Relaxed crystal structures

Ba3Ge4Ta6O26 (P-62m), relaxed in r2SCAN:
{"group": "P-62m", "cell": {"a": 9.181, "c": 7.764}, "sites": [["Ba", "3g", 0.611, 0, 0.5], ["Ta", "6i", 0.2334, 0, 0.2452], ["Ge", "4h", "1/3", "2/3", 0.2179], ["O", "2c", "1/3", "2/3", 0], ["O", "3f", 0.2793, 0, 0], ["O", "3g", 0.2083, 0, 0.5], ["O", "6i", 0.8223, 0, 0.2265], ["O", "12l", 0.4771, 0.1763, 0.3012]]}

AlGeVO6 (C2), relaxed in r2SCAN:
{"group": "I2", "cell": {"a": 5.215, "b": 7.814, "c": 15.864, "beta": 89.84}, "sites": [["Ge", "2a", 0, 0, 0], ["Ge", "2b", 0.5, 0.2428, 0], ["Al", "4c", 0.0003, -0.0185, 0.3363], ["V", "4c", 0.5054, 0.24, 0.3343], ["O", "4c", 0.2544, 0.1123, 0.042], ["O", "4c", 0.8902, 0.8663, 0.0817], ["O", "4c", 0.2635, 0.1103, 0.3653], ["O", "4c", 0.7577, 0.1223, 0.3017], ["O", "4c", 0.8835, 0.8589, 0.4169], ["O", "4c", 0.0946, 0.8637, 0.2465]]}

GaGeVO6 (C2), relaxed in r2SCAN:
{"group": "I2", "cell": {"a": 5.181, "b": 7.848, "c": 15.824, "beta": 90.15}, "sites": [["Ge", "2a", 0, 0, 0], ["Ge", "2b", 0.5, 0.2382, 0], ["Ga", "4c", 0.0129, -0.0249, 0.3371], ["V", "4c", 0.5177, 0.2381, 0.3361], ["O", "4c", 0.2543, 0.1115, 0.0447], ["O", "4c", 0.8789, 0.8688, 0.0806], ["O", "4c", 0.2962, 0.0975, 0.3719], ["O", "4c", 0.779, 0.1344, 0.2987], ["O", "4c", 0.8631, 0.8525, 0.4183], ["O", "4c", 0.1126, 0.8553, 0.2428]]}

NaGeCl3 (R3c), relaxed in r2SCAN:
{"group": "R3c", "cell": {"a": 6.71, "c": 20.42}, "sites": [["Na", "6a", 0, 0, 0.305], ["Ge", "6a", 0, 0, 0.0013], ["Cl", "18b", 0.3053, 0.3142, 0.0594]]}

Na2TlGe3Cl9 (P3c1), relaxed in r2SCAN:
{"group": "P3c1", "cell": {"a": 6.887, "c": 20.893}, "sites": [["Tl", "2a", 0, 0, 0.307], ["Na", "2c", "2/3", "1/3", 0.6412], ["Na", "2b", "1/3", "2/3", 0.992], ["Ge", "2a", 0, 0, 0.01], ["Ge", "2c", "2/3", "1/3", 0.3567], ["Ge", "2b", "1/3", "2/3", 0.6728], ["Cl", "6d", 0.2931, 0.3009, 0.0687], ["Cl", "6d", 0.9735, 0.6213, 0.4131], ["Cl", "6d", 0.5897, 0.9886, 0.7311]]}

KGeCl3 (R3c), relaxed in r2SCAN:
{"group": "R3c", "cell": {"a": 7.252, "c": 20.887}, "sites": [["K", "6a", 0, 0, 0.3], ["Ge", "6a", 0, 0, 0.0124], ["Cl", "18b", 0.2496, 0.3027, 0.0708]]}

Zr2GeO6 (C2), relaxed in r2SCAN:
{"group": "C2", "cell": {"a": 14.58, "b": 5.051, "c": 7.164, "beta": 131.44}, "sites": [["Zr", "2a", 0, 0, 0], ["Zr", "2b", 0, -0.0646, 0.5], ["Zr", "4c", 0.1541, 0.4873, 0.4364], ["Ge", "4c", 0.1624, 0.4722, -0.0559], ["O", "4c", 0.3081, 0.6499, 0.1509], ["O", "4c", 0.1422, 0.3072, 0.1443], ["O", "4c", 0.0336, 0.7009, 0.8332], ["O", "4c", 0.9631, 0.1793, 0.6733], ["O", "4c", 0.1781, 0.8253, 0.322], ["O", "4c", 0.3711, 0.1299, 0.3356]]}

Zr3TiGe2O12 (C2), relaxed in r2SCAN:
{"group": "I2", "cell": {"a": 4.914, "b": 10.547, "c": 14.686, "beta": 90.35}, "sites": [["Ge", "2a", 0, 0, 0], ["Ge", "4c", -0.0083, 0.0026, 0.3327], ["Ge", "2b", 0.5, 0.2524, 0], ["Ti", "4c", 0.5021, 0.2562, 0.3317], ["Zr", "2a", 0, 0.5039, 0], ["Zr", "4c", 0.0058, 0.5023, 0.3336], ["Zr", "2b", 0.5, 0.7517, 0], ["Zr", "4c", 0.4965, 0.7521, 0.3351], ["O", "4c", 0.1718, 0.0839, 0.0869], ["O", "4c", 0.745, 0.9183, 0.0609], ["O", "4c", 0.1741, 0.0846, 0.4184], ["O", "4c", 0.8166, 0.0879, 0.2464], ["O", "4c", 0.7258, 0.9225, 0.3902], ["O", "4c", 0.2383, 0.9155, 0.2714], ["O", "4c", 0.6701, 0.1708, 0.0891], ["O", "4c", 0.2364, 0.3352, 0.0569], ["O", "4c", 0.6733, 0.1703, 0.4255], ["O", "4c", 0.3214, 0.1676, 0.2412], ["O", "4c", 0.2226, 0.3359, 0.3934], ["O", "4c", 0.7884, 0.336, 0.2738]]}

Zr3TiGe2O12 (C2), relaxed in PBE0:
{"group": "I2", "cell": {"a": 4.902, "b": 10.512, "c": 14.645, "beta": 90.38}, "sites": [["Ge", "2a", 0, 0, 0], ["Ge", "4c", -0.0079, 0.0021, 0.3328], ["Ge", "2b", 0.5, 0.2522, 0], ["Ti", "4c", 0.5019, 0.2564, 0.3319], ["Zr", "2a", 0, 0.5037, 0], ["Zr", "4c", 0.0051, 0.5021, 0.3335], ["Zr", "2b", 0.5, 0.7515, 0], ["Zr", "4c", 0.4962, 0.7518, 0.3349], ["O", "4c", 0.172, 0.0838, 0.0872], ["O", "4c", 0.7445, 0.9182, 0.0608], ["O", "4c", 0.1735, 0.0842, 0.4189], ["O", "4c", 0.8184, 0.0872, 0.246], ["O", "4c", 0.7255, 0.9222, 0.3902], ["O", "4c", 0.2402, 0.9154, 0.2717], ["O", "4c", 0.6704, 0.1705, 0.0892], ["O", "4c", 0.2361, 0.335, 0.0569], ["O", "4c", 0.6728, 0.1702, 0.4253], ["O", "4c", 0.323, 0.1677, 0.2414], ["O", "4c", 0.2226, 0.3357, 0.3933], ["O", "4c", 0.7873, 0.3356, 0.2738]]}

Hf5Ti3Ge4O24 (C2), relaxed in PBE0:
{"group": "I2", "cell": {"a": 4.826, "b": 10.464, "c": 14.615, "beta": 89.63}, "sites": [["Ge", "2a", 0, 0, 0], ["Ge", "4c", 0.0041, 0.0004, 0.331], ["Ge", "2b", 0.5, 0.2507, 0], ["Ti", "4c", 0.4962, 0.2424, 0.3371], ["Hf", "2a", 0, 0.5023, 0], ["Hf", "4c", 0.0003, 0.4979, 0.3353], ["Ti", "2b", 0.5, 0.7567, 0], ["Hf", "4c", 0.5012, 0.7502, 0.3329], ["O", "4c", 0.1704, 0.0802, 0.0892], ["O", "4c", 0.7378, 0.9162, 0.0581], ["O", "4c", 0.2069, 0.0852, 0.4104], ["O", "4c", 0.814, 0.0849, 0.2475], ["O", "4c", 0.7355, 0.921, 0.3907], ["O", "4c", 0.2543, 0.9118, 0.2694], ["O", "4c", 0.6727, 0.1682, 0.0884], ["O", "4c", 0.2325, 0.334, 0.0579], ["O", "4c", 0.7054, 0.1715, 0.4327], ["O", "4c", 0.3216, 0.1651, 0.2399], ["O", "4c", 0.2144, 0.3279, 0.3978], ["O", "4c", 0.7723, 0.3308, 0.2766]]}

Zr5Ti3Ge4O24 (C2), relaxed in r2SCAN:
{"group": "I2", "cell": {"a": 4.941, "b": 10.618, "c": 14.291, "beta": 91.14}, "sites": [["Ge", "2a", 0, 0, 0], ["Ge", "4c", -0.0107, -0.036, 0.3509], ["Ti", "2b", 0.5, 0.2123, 0], ["Ti", "4c", 0.4941, 0.2675, 0.335], ["Ge", "2a", 0, 0.5289, 0], ["Zr", "4c", -0.0326, 0.4964, 0.3214], ["Zr", "2b", 0.5, 0.7373, 0], ["Zr", "4c", 0.4613, 0.7412, 0.3305], ["O", "4c", 0.2325, 0.0808, 0.0763], ["O", "4c", 0.7948, 0.9079, 0.074], ["O", "4c", 0.1801, 0.0666, 0.4275], ["O", "4c", 0.8468, 0.069, 0.261], ["O", "4c", 0.6647, 0.9212, 0.4116], ["O", "4c", 0.2359, 0.9062, 0.2644], ["O", "4c", 0.7316, 0.1513, 0.0956], ["O", "4c", 0.3397, 0.3204, 0.0824], ["O", "4c", 0.658, 0.1676, 0.427], ["O", "4c", 0.3502, 0.1592, 0.2464], ["O", "4c", 0.1871, 0.327, 0.3938], ["O", "4c", 0.7723, 0.3312, 0.2578]]}
